Relaxed structures: P63/m Si3N4(0001) on R-3m Bi2Te3(0001)

1 cell of Si3N4(0001) on 3 of Bi2Te3(0001), with [11-20] along [10-10]; the film is strained by +0.2% and +0.2% in the plane and +0.1% along its normal. The learned potential PET-MAD placed the film on the substrate, for up to three pairs of terminations. DFT then relaxed up to 6 Å on each side of the interface, with the rest of the substrate held and the rest of the film rigid, and the same atoms of each slab alone.

The interface (18 Bi, 52 N, 39 Si and 27 Te atoms), relaxed in r2SCAN+rVV10:
136
Lattice="0 7.6092 0 -6.5898 -3.8046 0 0 0 61.44" pbc="T T F"
Te -6.583 -3.8 6.505
Te -4.386 0.005 6.505
Te -2.189 3.81 6.505
Bi -4.386 -2.531 8.212
Bi -6.583 1.273 8.212
Bi -2.19 1.273 8.212
Te -6.586 -1.264 10.276
Te -2.193 -1.264 10.276
Te -4.39 2.54 10.276
Bi -4.393 0 12.312
Bi 0 0 12.312
Bi -2.197 3.805 12.312
Te -4.393 -2.536 14.031
Te -2.197 1.268 14.031
Te 0 5.073 14.031
Te -2.197 -1.268 17.044
Te -4.393 2.536 17.044
Te 0 2.536 17.044
Bi -4.393 0 18.763
Bi 0 0 18.763
Bi -2.197 3.805 18.763
Te -4.393 -2.536 20.801
Te -2.197 1.268 20.801
Te 0 5.073 20.801
Bi -2.197 -1.268 22.84
Bi -4.393 2.536 22.84
Bi 0 2.536 22.84
Te -4.393 0 24.558
Te 0 0 24.558
Te -2.197 3.805 24.558
Te -4.393 -2.536 27.571
Te -2.197 1.268 27.571
Te 0 5.073 27.571
Bi -2.197 -1.268 29.29
Bi -4.393 2.536 29.29
Bi 0 2.536 29.29
Te -4.394 -0.002 31.345
Te -2.197 3.804 31.345
Te 0 7.607 31.346
Bi -2.198 1.266 33.015
Bi -4.398 -2.538 33.677
Bi -0.004 5.068 33.683
Te -2.144 -1.113 35.202
Te -4.286 2.406 35.202
Te -0.169 2.502 35.207
N -4.391 5.07 37.177
N -4.394 0.262 37.258
N -1.963 3.672 37.259
N -0.226 7.472 37.258
Si -5.313 -1.087 37.416
Si -5.189 3.546 37.416
Si -2.672 5.142 37.416
Si -1.157 -0.116 38.675
Si -3.91 1.058 38.675
N -2.195 1.265 38.681
Si -1.517 2.855 38.676
N -6.374 -1.165 38.754
N -4.59 2.666 38.753
N -2.21 6.1 38.754
Si -5.422 -1.141 40.209
N -4.413 0.266 40.177
Si -5.087 3.478 40.208
N -1.951 3.686 40.177
N -4.392 5.07 40.175
Si -2.666 5.263 40.209
N -0.221 7.453 40.177
N -6.382 -1.133 41.646
Si -1.154 -0.116 41.633
Si -3.911 1.054 41.633
N -2.195 1.265 41.635
N -4.614 2.642 41.645
Si -1.519 2.857 41.633
N -2.179 6.091 41.646
Si -5.435 -1.159 43.091
N -4.412 0.242 43.092
Si -5.065 3.475 43.092
N -1.974 3.697 43.092
N -4.392 5.069 43.091
Si -2.675 5.284 43.092
N -0.199 7.466 43.092
N -6.385 -1.128 44.544
Si -1.15 -0.115 44.544
Si -3.912 1.052 44.544
N -2.194 1.266 44.545
N -4.617 2.636 44.544
Si -1.521 2.86 44.544
N -2.173 6.093 44.544
Si -5.435 -1.159 45.996
N -4.412 0.242 45.997
Si -5.065 3.475 45.996
N -1.974 3.697 45.996
N -4.392 5.069 45.996
Si -2.675 5.284 45.996
N -0.199 7.466 45.996
N -6.385 -1.128 47.448
Si -1.15 -0.115 47.449
Si -3.912 1.052 47.449
N -2.194 1.266 47.45
N -4.617 2.636 47.448
Si -1.521 2.86 47.449
N -2.173 6.093 47.449
Si -5.435 -1.159 48.9
N -4.412 0.242 48.901
Si -5.065 3.475 48.901
N -1.974 3.697 48.901
N -4.392 5.069 48.9
Si -2.675 5.284 48.901
N -0.199 7.466 48.901
N -6.381 -1.142 50.341
N -4.606 2.649 50.342
N -2.187 6.095 50.341
Si -1.157 -0.116 50.356
Si -3.909 1.059 50.356
N -2.194 1.265 50.351
Si -1.518 2.855 50.356
Si -5.416 -1.126 51.764
N -4.433 0.297 51.816
Si -5.101 3.477 51.765
N -1.917 3.689 51.817
N -4.391 5.071 51.823
Si -2.655 5.253 51.766
N -0.235 7.422 51.817
N -6.349 -1.219 53.238
N -4.555 2.717 53.239
N -2.271 6.109 53.24
Si -1.179 -0.126 53.338
Si -3.909 1.084 53.337
N -2.195 1.266 53.282
Si -1.496 2.84 53.338
Si -5.19 -1.06 54.465
Si -5.272 3.637 54.469
Si -2.713 5.024 54.465
N -4.395 0.298 54.739
N -1.938 3.654 54.737
N -0.256 7.458 54.74
N -4.392 5.071 54.93

The strained slab of P63/m Si3N4(0001) alone (52 N and 39 Si atoms), relaxed in r2SCAN+rVV10:
91
Lattice="0 7.6092 0 -6.5898 -3.8046 0 0 0 32" pbc="T T F"
N -4.39 5.07 7.041
N -4.399 0.289 7.253
N -1.936 3.662 7.253
N -0.246 7.453 7.253
Si -5.203 -1.07 7.504
Si -5.257 3.631 7.503
Si -2.71 5.038 7.503
N -6.348 -1.21 8.748
Si -1.176 -0.13 8.653
Si -3.911 1.08 8.653
N -2.194 1.265 8.7
N -4.563 2.709 8.748
Si -1.495 2.843 8.653
N -2.259 6.1 8.749
Si -5.415 -1.131 10.221
N -4.428 0.289 10.174
Si -5.098 3.477 10.222
N -1.921 3.687 10.174
N -4.39 5.069 10.171
Si -2.658 5.252 10.222
N -0.232 7.426 10.174
Si -1.155 -0.117 11.635
Si -3.909 1.055 11.634
N -2.193 1.264 11.645
N -4.607 2.646 11.65
Si -1.517 2.855 11.634
N -6.379 -1.141 11.65
N -2.184 6.092 11.65
Si -5.433 -1.16 13.095
N -4.41 0.241 13.096
Si -5.063 3.473 13.095
N -1.973 3.695 13.095
N -4.391 5.068 13.095
Si -2.674 5.283 13.095
N -0.198 7.465 13.095
N -6.384 -1.129 14.547
Si -1.149 -0.116 14.548
Si -3.91 1.05 14.548
N -2.192 1.264 14.549
N -4.615 2.635 14.547
Si -1.52 2.859 14.548
N -2.172 6.091 14.548
Si -5.433 -1.16 15.999
N -4.41 0.241 16
Si -5.063 3.473 16
N -1.973 3.695 16
N -4.391 5.068 15.999
Si -2.674 5.283 16
N -0.198 7.465 16
N -6.384 -1.129 17.452
Si -1.149 -0.116 17.452
Si -3.91 1.05 17.452
N -2.192 1.264 17.453
N -4.615 2.635 17.452
Si -1.52 2.859 17.452
N -2.172 6.091 17.452
Si -5.433 -1.16 18.904
N -4.41 0.241 18.905
Si -5.063 3.473 18.904
N -1.973 3.695 18.904
N -4.391 5.068 18.904
Si -2.674 5.283 18.904
N -0.198 7.465 18.904
N -6.379 -1.143 20.345
N -4.604 2.648 20.345
N -2.185 6.093 20.345
Si -1.156 -0.118 20.36
Si -3.908 1.057 20.359
N -2.193 1.264 20.355
Si -1.516 2.853 20.359
Si -5.414 -1.127 21.767
N -4.432 0.295 21.82
Si -5.1 3.475 21.768
N -1.915 3.688 21.821
N -4.39 5.069 21.826
Si -2.654 5.252 21.769
N -0.233 7.421 21.821
N -6.348 -1.22 23.242
N -4.553 2.715 23.243
N -2.269 6.108 23.243
Si -1.178 -0.128 23.342
Si -3.908 1.083 23.341
N -2.193 1.265 23.285
Si -1.495 2.839 23.342
Si -5.188 -1.062 24.469
Si -5.27 3.635 24.473
Si -2.711 5.023 24.468
N -4.394 0.297 24.742
N -1.937 3.653 24.741
N -0.255 7.457 24.743
N -4.391 5.069 24.933
